Relaxed structures: amorphous Sb60Ge10Te30

A learned potential made each cell by melting and quenching, and DFT then relaxed it at 0 K.

A cell of the glass, with its volume free (10 Ge, 60 Sb and 30 Te atoms), relaxed in r2SCAN+rVV10:
100
Lattice="14.8821 0 0 0 14.8821 0 0 0 14.8821" pbc="T T T"
Ge 14.323 3.991 0.066
Te 10.484 10.691 0.169
Sb 3.463 10.763 0.177
Sb 10.286 4.343 0.379
Sb 6.412 10.491 0.385
Sb 2.53 0.768 0.75
Sb 4.982 14.104 0.875
Sb 12.882 1.89 0.993
Sb 14.293 12.847 0.993
Ge 11.591 12.803 1.25
Te 1.461 4.895 1.4
Te 6.822 6.661 1.371
Sb 2.469 8.253 1.362
Sb 9.669 7.013 1.557
Sb 13.011 8.67 1.784
Sb 4.941 4.231 1.995
Sb 7.467 2.817 2.095
Sb 3.135 12.542 2.482
Sb 8.903 10.019 2.734
Te 14.659 1.031 3.016
Sb 6.035 0.536 3.207
Te 3.478 1.962 3.242
Sb 13.189 6.139 3.175
Sb 0.588 9.577 3.174
Sb 8.163 12.907 3.222
Sb 4.883 8.168 3.473
Te 10.609 1.206 3.687
Sb 10.941 13.198 3.834
Sb 10.403 5.739 4.003
Te 11.415 10.073 4.125
Sb 5.067 11.362 4.311
Sb 4.546 5.482 4.598
Te 0.758 3.917 4.844
Ge 12.893 1.113 4.993
Te 7.208 4.663 5.045
Sb 14.261 7.884 5.215
Te 7.433 8.952 5.177
Te 3.31 9.462 5.604
Ge 9.667 7.594 5.861
Sb 7.726 1.237 6.037
Sb 12.94 3.555 6.047
Te 1.558 14.685 5.95
Sb 7.914 13.169 6.167
Te 5.084 13.344 6.339
Sb 1.49 6.233 6.358
Sb 13.769 13.817 6.457
Ge 1.588 2.278 6.861
Sb 10.303 9.874 7.28
Te 10.17 1.983 7.392
Sb 8.006 6.136 7.398
Sb 4.011 3.35 7.519
Te 12.336 6.466 7.822
Sb 4.8 7.682 7.883
Te 14.493 10.237 8.046
Sb 5.808 1.245 8.277
Sb 14.333 2.841 8.465
Te 10.74 12.995 8.514
Sb 6.108 10.121 8.675
Sb 0.029 5.678 8.813
Ge 12.33 8.891 8.795
Sb 9.579 4.24 8.974
Te 2.82 12.151 9.144
Te 8.544 8.818 9.303
Sb 14.068 14.503 9.265
Sb 2.48 7.954 9.652
Sb 8.002 12.983 9.677
Sb 2.089 14.743 9.797
Te 6.043 5.976 10.019
Sb 2.626 3.423 10.085
Sb 7.201 3.062 10.193
Sb 13.663 11.802 10.239
Sb 11.218 0.471 10.36
Ge 3.583 5.811 10.9
Te 8.384 0.481 11.208
Ge 5.587 9.978 11.342
Te 10.271 6.68 11.431
Sb 12.518 4.911 11.593
Sb 12.077 9.028 11.555
Te 5.397 12.611 11.719
Te 4.368 2.023 11.77
Sb 1.194 11.44 11.775
Te 9.246 11.735 11.943
Te 14.584 7.778 11.983
Sb 3.243 9.046 12.297
Te 11.231 2.615 12.594
Sb 11.726 13.456 12.567
Te 0.604 3.198 12.716
Sb 1.794 14.093 12.67
Sb 8.382 4.489 13.017
Sb 7.476 9.026 13.027
Sb 3.883 6.384 13.505
Ge 6.57 6.534 13.566
Sb 14.074 14.866 13.807
Sb 14.142 10.825 13.882
Sb 7.292 12.894 13.855
Sb 3.084 3.331 14.218
Te 6.972 2.245 14.264
Sb 12.517 5.895 14.28
Ge 0.097 8.429 14.675
Te 10.36 14.686 14.752

A cell of the glass, with its volume free (10 Ge, 60 Sb and 30 Te atoms), relaxed in r2SCAN+rVV10:
100
Lattice="14.8949 0 0 0 14.8949 0 0 0 14.8949" pbc="T T T"
Sb 11.77 7.615 0.021
Te 5.554 8.998 0.434
Sb 8.705 11.355 0.565
Sb 4.237 1.157 1.044
Te 9.113 7.411 1.013
Sb 4.256 11.395 0.997
Sb 6.901 2.329 1.054
Sb 14.89 6.611 1.074
Sb 2.668 5.703 1.474
Sb 7.928 13.949 1.506
Te 6.238 5.036 1.606
Te 12.546 9.874 1.676
Te 0.811 2.391 2.104
Te 10.525 4.213 2.072
Sb 13.508 0.632 2.219
Ge 13.893 4.376 2.278
Sb 1.965 10.216 2.323
Ge 1.095 12.821 2.502
Te 10.557 13.679 2.715
Sb 9.642 9.379 3.085
Sb 6.106 12.468 3.27
Ge 8.304 4.851 3.368
Sb 14.434 8.192 3.448
Ge 4.557 14.634 3.354
Ge 11.784 2.338 3.488
Te 7.794 2.171 3.811
Sb 13.675 12.11 3.834
Sb 3.193 3.388 4.384
Te 11.207 7.205 4.374
Sb 3.42 7.586 4.368
Te 7.113 8.99 4.449
Ge 5.333 1.713 4.65
Te 1.131 5.988 4.888
Sb 2.44 14.065 4.861
Sb 10.681 0.41 5.006
Te 5.18 5.336 5.055
Sb 3.013 11.242 5.086
Sb 12.761 4.163 5.18
Sb 13.526 14.627 5.357
Sb 0.214 10.44 5.693
Te 10.33 11.309 5.693
Sb 8.762 6.266 5.813
Te 7.085 13.288 5.913
Sb 12.239 8.946 6.465
Te 10.205 3.919 6.599
Ge 7.825 10.613 6.557
Te 13.969 2.44 7.093
Te 5.801 1.905 7.226
Sb 3.016 2.756 7.304
Sb 2.972 7.782 7.35
Ge 4.002 5.288 7.448
Sb 4.59 13.759 7.382
Te 14.049 6.984 7.836
Te 3.6 11.132 7.921
Sb 10.174 13.277 7.882
Sb 12.989 13.979 8.137
Sb 13.888 11.234 8.228
Te 10.031 7.851 8.279
Sb 5.652 8.444 8.317
Te 6.015 5.665 9.08
Sb 12.765 4.135 9.234
Te 1.681 14.533 9.313
Sb 8.727 3.261 9.603
Sb 8.597 9.971 9.633
Te 6.201 12.933 9.817
Sb 12.824 8.273 10.017
Sb 8.269 14.77 10.046
Sb 10.959 11.565 10.089
Sb 1.041 11.361 10.314
Te 0.436 3.77 10.476
Sb 2.675 7.156 10.502
Sb 11.149 2.045 10.629
Te 4.61 2.37 10.842
Sb 9.052 5.917 10.8
Te 4.667 9.151 10.901
Sb 14.476 0.253 11.175
Sb 0.429 8.668 11.545
Te 11.827 6.051 11.565
Sb 3.596 14.649 11.591
Sb 7.265 2.005 11.824
Sb 13.843 12.414 12.028
Sb 9.721 13.231 12.124
Sb 8.559 8.984 12.391
Sb 4.186 5.992 12.659
Sb 0.02 5.237 12.89
Sb 11.349 9.61 12.857
Sb 7.431 11.593 12.891
Ge 10.727 3.23 13.033
Sb 2.897 11.472 13.349
Sb 1.447 0.68 13.376
Te 8.66 4.869 13.451
Sb 2.442 4.065 13.975
Te 5.532 14.327 14.131
Sb 12.967 0.836 14.238
Sb 1.265 9.304 14.414
Sb 0.667 12.97 14.389
Te 10.14 1.116 14.51
Sb 13.013 3.698 14.46
Sb 11.363 11.98 14.518
Ge 3.408 7.637 14.61

A cell of the glass, with its volume free (10 Ge, 60 Sb and 30 Te atoms), relaxed in r2SCAN+rVV10:
100
Lattice="14.8828 0 0 0 14.8828 0 0 0 14.8828" pbc="T T T"
Sb 14.411 7.012 0.448
Sb 2.814 1.405 0.573
Sb 6.23 11.508 0.701
Te 1.77 5.382 1.149
Sb 4.079 7.3 1.281
Te 1.261 12.89 1.335
Sb 5.808 4.98 1.471
Ge 14.153 11.101 1.502
Sb 4.829 14.575 1.686
Sb 7.044 1.53 1.754
Te 12.621 5.08 1.874
Te 6.689 9.021 1.996
Sb 8.808 14.167 2.345
Te 0.359 8.903 2.495
Sb 9.621 10.429 2.535
Te 8.603 6.488 2.911
Sb 14.16 2.058 3.102
Te 12.122 12.129 3.054
Sb 2.16 2.331 3.191
Sb 11.106 8.058 3.348
Sb 9.569 3.766 3.4
Te 10.914 0.876 3.471
Sb 2.554 14.455 4.033
Sb 14.431 14.235 4.107
Sb 4.893 4.18 4.154
Te 4.384 11.586 4.258
Sb 7.137 2.407 4.453
Sb 14.859 5.786 4.463
Te 2.59 6.864 4.883
Sb 6.12 9.415 4.884
Sb 0.773 11.181 5.025
Te 8.06 13.529 5.012
Sb 13.009 9.914 5.063
Sb 8.776 10.536 5.31
Sb 9.444 7.563 5.639
Sb 13.902 3.306 5.74
Te 4.457 0.481 5.935
Sb 6.383 6.084 5.87
Sb 10.53 4.373 6.118
Ge 5.614 12.963 6.196
Sb 2.433 9.262 6.359
Sb 10.819 1.422 6.462
Te 13.483 7.274 6.484
Sb 13.526 14.274 6.89
Sb 0.708 1.382 7.179
Sb 11.848 11.113 7.43
Sb 8.144 1.34 7.551
Te 8.017 4.415 7.58
Sb 0.939 12.586 7.563
Te 3.039 4.02 7.844
Sb 4.374 6.709 7.925
Te 6.202 9.336 8.11
Te 10.818 8.591 8.327
Sb 0.654 8.236 8.376
Sb 4.193 11.287 8.449
Te 8.672 13.334 8.708
Sb 0.332 4.698 9.102
Sb 14.202 10.732 9.12
Te 10.209 2.167 9.467
Te 3.746 0.171 9.553
Sb 14.601 1.968 9.822
Sb 8.9 9.862 10.03
Te 12.253 5.067 10.186
Te 5.785 5.796 10.204
Te 12.807 13.777 10.181
Sb 6.015 1.826 10.334
Te 2.484 9.951 10.426
Ge 10.405 14.566 10.362
Ge 3.789 3.983 10.468
Ge 4.908 12.843 10.637
Ge 7.071 14.145 10.729
Sb 13.622 7.477 11.283
Sb 9.036 7.24 11.371
Sb 11.3 11.021 11.361
Sb 1.984 1.418 11.528
Te 1.676 5.488 11.47
Sb 4.82 9.411 12.007
Ge 11.295 8.486 12.216
Sb 1.209 13.577 12.156
Sb 8.95 14.431 12.681
Te 8.106 3.49 12.826
Sb 13.162 5.089 12.904
Ge 3.736 13.019 12.858
Sb 12.066 1.459 12.984
Ge 5.824 2.087 13.056
Sb 7.518 10.709 13.139
Te 0.751 8.903 13.183
Sb 5.028 6.921 13.381
Sb 13.69 10.887 13.718
Sb 10.015 11.939 13.776
Sb 7.794 7.909 13.889
Sb 5.866 14.379 13.905
Te 14.608 2.451 14
Sb 3.999 3.741 14.307
Sb 3.688 10.761 14.323
Ge 0.216 14.644 14.453
Sb 10.789 5.462 14.62
Te 12.456 14.148 14.707
Sb 10.022 2.693 14.763
Te 11.768 8.943 14.796

A cell of the glass, with its volume free (10 Ge, 60 Sb and 30 Te atoms), relaxed in r2SCAN+rVV10:
100
Lattice="14.7795 0 0 0 14.7795 0 0 0 14.7795" pbc="T T T"
Te 2.327 11.579 0.345
Sb 5.798 14.189 0.251
Sb 11.952 8.069 0.473
Sb 9.37 1.892 0.815
Sb 12.21 1.384 1.135
Te 10.695 5.627 1.178
Te 1.302 0.711 1.349
Te 0.194 4.945 1.425
Sb 5.018 9.068 1.406
Sb 8.361 14.097 1.672
Sb 4.758 11.951 1.808
Te 12.982 12.353 1.776
Sb 3.936 3.244 1.927
Sb 6.594 4.63 1.871
Te 10.039 9.883 2.027
Sb 8.348 7.657 2.379
Ge 4.788 0.753 2.46
Te 1.781 8.048 2.531
Sb 13.702 8.285 2.817
Ge 0.612 13.2 2.804
Sb 8.587 3.155 3.366
Sb 1.117 3.382 3.613
Sb 13.277 1.994 3.916
Sb 6.273 8.921 3.99
Sb 7.726 11.407 3.986
Sb 3.511 13.663 4.037
Te 6.799 1.052 4.149
Te 4.85 5.018 4.067
Te 10.412 13.845 4.247
Sb 2.542 10.12 4.321
Sb 13.119 5.963 4.387
Sb 12.548 10.408 4.55
Te 9.552 6.527 4.687
Sb 14.432 14.436 5.183
Sb 1.119 5.936 5.282
Ge 0.233 10.317 5.659
Sb 5.853 12.899 5.741
Te 2.688 1.186 5.85
Sb 7.055 6.584 6.02
Sb 9.535 1.135 6.071
Sb 12.151 8.032 6.343
Sb 12.119 12.945 6.33
Sb 11.878 2.828 6.362
Sb 9.314 10.634 6.366
Sb 5.326 2.802 6.462
Sb 3.523 8.674 6.615
Te 7.961 3.983 6.963
Ge 5.335 10.562 7.067
Te 1.077 12.307 7.156
Te 14.743 4.424 7.399
Te 0.032 8.355 7.44
Sb 7.419 9.003 7.793
Te 4.043 5.065 7.912
Sb 3.914 14.131 7.917
Te 10.779 5.486 8.041
Sb 8.147 12.672 8.112
Te 13.385 1.219 8.277
Sb 10.463 14.413 8.379
Te 6.012 1.075 8.744
Ge 2.217 10.295 8.653
Sb 2.168 3.3 8.914
Te 11.054 9.506 9.003
Te 4.571 11.487 9.431
Sb 13.143 5.71 9.713
Sb 9.314 7.254 9.816
Te 1.972 14.755 10.131
Ge 12.738 3.012 10.172
Te 7.107 4.691 10.312
Sb 14.391 12.973 10.325
Te 10.182 2.69 10.514
Sb 8.777 11.076 10.494
Te 3.021 7.204 10.597
Sb 5.917 7.354 10.806
Sb 11.312 12.51 10.854
Sb 13.653 8.836 11.175
Sb 1.122 10.657 11.246
Sb 1.193 4.816 11.331
Sb 8.124 0.342 11.651
Sb 4.459 2.4 11.772
Te 11.019 6.462 11.974
Te 14.315 2.355 12.178
Sb 3.862 14.378 12.297
Te 5.155 9.921 12.552
Sb 10.815 0.019 12.733
Ge 7.729 4.517 12.84
Sb 11.619 10.315 12.796
Ge 10.223 4.059 12.897
Sb 7.566 12.526 12.856
Sb 14.075 13.741 13.103
Sb 2.681 8.377 13.207
Ge 6.258 6.497 13.344
Te 14.457 7.163 13.398
Sb 6.72 2.109 13.566
Sb 2.661 3.746 13.623
Ge 1.824 13.964 14.054
Sb 14.043 11.079 14.198
Sb 7.187 8.87 14.253
Sb 9.945 12.606 14.445
Sb 12.707 3.944 14.53
Sb 3.936 6.136 14.645

A cell of the glass, with its volume free (10 Ge, 60 Sb and 30 Te atoms), relaxed in r2SCAN+rVV10:
100
Lattice="14.8284 0 0 0 14.8284 0 0 0 14.8284" pbc="T T T"
Te 4.255 12.292 0.191
Ge 2.779 4.365 0.395
Sb 0.688 2.652 0.649
Sb 6.205 2.909 0.754
Te 11.293 3.022 0.783
Sb 1.162 12.799 0.91
Te 4.76 0.473 1.299
Te 9.126 13.467 1.472
Sb 13.844 8.897 1.974
Sb 13.198 13.585 2.024
Sb 11.86 10.982 2.166
Te 6.057 6.664 2.276
Sb 4.438 4.339 2.549
Sb 6.16 10.131 2.484
Te 10.297 8.073 2.576
Sb 1.315 10.458 2.636
Te 0.328 5.516 2.874
Sb 9.383 4.745 2.959
Ge 10.87 0.006 3.056
Sb 2.755 1.641 3.06
Ge 1.794 13.99 3.212
Te 7.871 2.313 3.266
Sb 5.989 12.918 3.451
Te 12.885 2.347 3.699
Sb 2.554 7.072 3.784
Sb 8.751 10.19 3.821
Ge 7.538 6.105 4.411
Sb 0.526 3.411 4.73
Sb 14.356 14.165 4.666
Sb 3.47 12.64 4.796
Sb 11.348 4.348 5.082
Sb 11.992 10.807 5.073
Sb 0.026 11.36 5.099
Te 5.028 8.961 5.249
Ge 7.667 8.374 5.412
Te 11.032 13.481 5.404
Sb 4.035 0.492 5.693
Sb 13.655 7.6 5.734
Sb 3.371 4.942 5.751
Te 7.285 12.352 5.913
Sb 1.535 8.538 6.103
Sb 7.076 2.418 6.167
Sb 10.011 2.131 6.381
Sb 6.208 5.157 6.518
Sb 14.377 5.074 6.886
Sb 1.458 1 6.988
Ge 5.759 10.495 7.279
Te 10.005 6.095 7.627
Te 12.956 1.32 7.828
Ge 7.754 9.053 7.809
Sb 2.12 6.368 7.947
Te 9.647 10.851 7.98
Sb 5.648 14.088 8.156
Sb 3.148 2.905 8.372
Sb 12.752 8.691 8.364
Sb 3.711 11.932 8.458
Sb 13.686 12.977 8.467
Sb 10.078 3.57 8.895
Te 0.119 10.417 8.925
Te 9.705 14.584 8.962
Te 4.476 7.931 9.054
Sb 13.277 3.666 9.296
Ge 7.984 12.585 9.267
Sb 1.452 14.045 9.287
Te 7.187 3.053 9.379
Sb 7.772 6.866 9.364
Te 4.298 0.941 10.206
Te 1.335 3.619 10.46
Te 13.737 7.147 10.516
Sb 7.581 0.586 10.76
Sb 12.077 13.432 10.877
Sb 6.28 9.711 11.06
Sb 10.828 10.713 11.066
Ge 4.175 11.391 11.081
Te 9.573 7.798 11.411
Sb 0.489 0.934 11.527
Ge 11.505 5.888 11.484
Sb 3.057 7.391 11.507
Sb 1.946 10.097 11.937
Sb 8.243 11.912 11.954
Te 12.752 2.415 12.057
Te 6.44 5.411 12.228
Sb 4.921 13.525 12.537
Te 14.19 13.163 12.778
Te 4.061 3.144 13.151
Sb 9.861 3.629 13.23
Sb 5.377 7.97 13.21
Sb 14.565 4.673 13.359
Sb 8.305 1.248 13.492
Sb 2.37 0.87 13.779
Sb 10.29 14.015 13.786
Sb 13.873 8.74 13.854
Sb 11.635 10.516 13.898
Sb 12.316 6.333 14.128
Sb 12.812 0.667 14.538
Sb 8.011 5.448 14.541
Te 1.74 6.665 14.468
Te 3.193 9.754 14.502
Sb 9.647 8.406 14.582
Te 7.652 10.442 14.77

A cell of the glass, with its volume free (10 Ge, 60 Sb and 30 Te atoms), relaxed in r2SCAN+rVV10:
100
Lattice="14.8533 0 0 0 14.8533 0 0 0 14.8533" pbc="T T T"
Sb 3.632 0.4 0.007
Te 12.434 8.521 0.326
Sb 4.691 9.648 0.509
Te 9.128 11.416 0.579
Te 12.559 14.674 0.594
Sb 13.567 4.371 0.846
Ge 1.428 1.649 1.088
Ge 2.462 11.071 1.073
Ge 10.653 1.44 1.492
Sb 8.062 4.207 1.584
Sb 1.325 6.243 2.037
Te 4.228 6.766 1.989
Sb 8.861 14.253 2.072
Sb 3.316 13.343 2.194
Te 10.21 5.956 2.311
Sb 13.343 10.554 2.259
Te 5.57 1.619 2.635
Ge 1.643 3.598 2.679
Sb 0.685 14.492 2.722
Te 8.168 9.07 2.833
Sb 6.076 10.936 2.769
Sb 12.661 2.506 2.937
Sb 1.166 9.566 2.901
Sb 11.388 13.18 3.065
Sb 8.727 2.598 3.984
Sb 7.127 6.632 4.027
Te 13.899 6.348 4.065
Sb 11.787 8.883 4.121
Sb 3.635 2.992 4.276
Sb 11.011 4.323 4.553
Sb 7.86 13.322 4.644
Ge 4.582 9.99 4.75
Sb 5.292 14.701 4.84
Te 11.862 0.38 5.045
Sb 0.212 3.283 5.001
Sb 1.846 0.836 5.083
Sb 2.112 11.229 5.134
Te 10.356 11.247 5.291
Te 14.16 12.373 5.379
Ge 5.214 7.729 5.576
Sb 6.823 3.922 5.667
Te 2.675 6.899 5.73
Sb 9.332 6.936 5.942
Sb 13.691 8.379 6.164
Sb 9.277 0.437 6.294
Sb 8.118 9.525 6.766
Sb 5.256 11.634 6.841
Sb 2.207 4.301 7.048
Te 5.913 1.582 7.064
Sb 12.367 5.986 7.392
Sb 1.78 9.36 7.356
Sb 10.49 13.019 7.755
Te 10.658 3.311 7.923
Sb 8.352 4.952 7.895
Sb 3.031 13.861 7.907
Sb 13.478 13.014 8.029
Te 6.065 7.757 8.107
Sb 13.804 1.11 8.17
Sb 7.178 13.073 8.528
Sb 14.695 4.748 8.679
Te 12.152 9.954 8.714
Sb 4.193 9.893 8.854
Te 1.616 1.348 9.053
Ge 9.529 9.853 9.067
Te 1.51 11.824 9.206
Sb 0.557 7.241 9.875
Te 10.26 0.393 9.987
Sb 12.151 7.291 10.027
Sb 4.981 14.073 10.106
Te 9.329 7.478 10.317
Te 3.244 6.514 10.373
Ge 8.343 11.617 10.418
Sb 7.188 1.766 10.686
Sb 12.877 0.973 10.943
Te 13.381 13.101 11.375
Te 4.599 2.61 11.476
Te 8.544 4.185 11.5
Te 12.477 4.686 11.669
Sb 3.689 12.063 11.797
Ge 9.542 13.374 11.762
Sb 6.786 10.089 11.966
Ge 14.764 5.959 12.189
Te 1.419 3.782 12.302
Sb 6.463 5.955 12.341
Te 0.292 10.067 12.266
Sb 12.102 9.598 12.577
Sb 1.927 14.089 12.827
Te 7.63 14.852 12.89
Sb 3.434 7.473 13.061
Sb 9.093 9.312 13.476
Sb 11.461 12.438 13.525
Te 5.788 12.011 13.843
Sb 5.568 3.704 13.883
Sb 14.454 2.221 14.035
Sb 0.688 7.847 14.134
Sb 9.646 2.865 14.318
Sb 11.249 5.297 14.304
Sb 0.517 12.054 14.348
Sb 3.083 5.027 14.538
Te 7.64 7.128 14.652
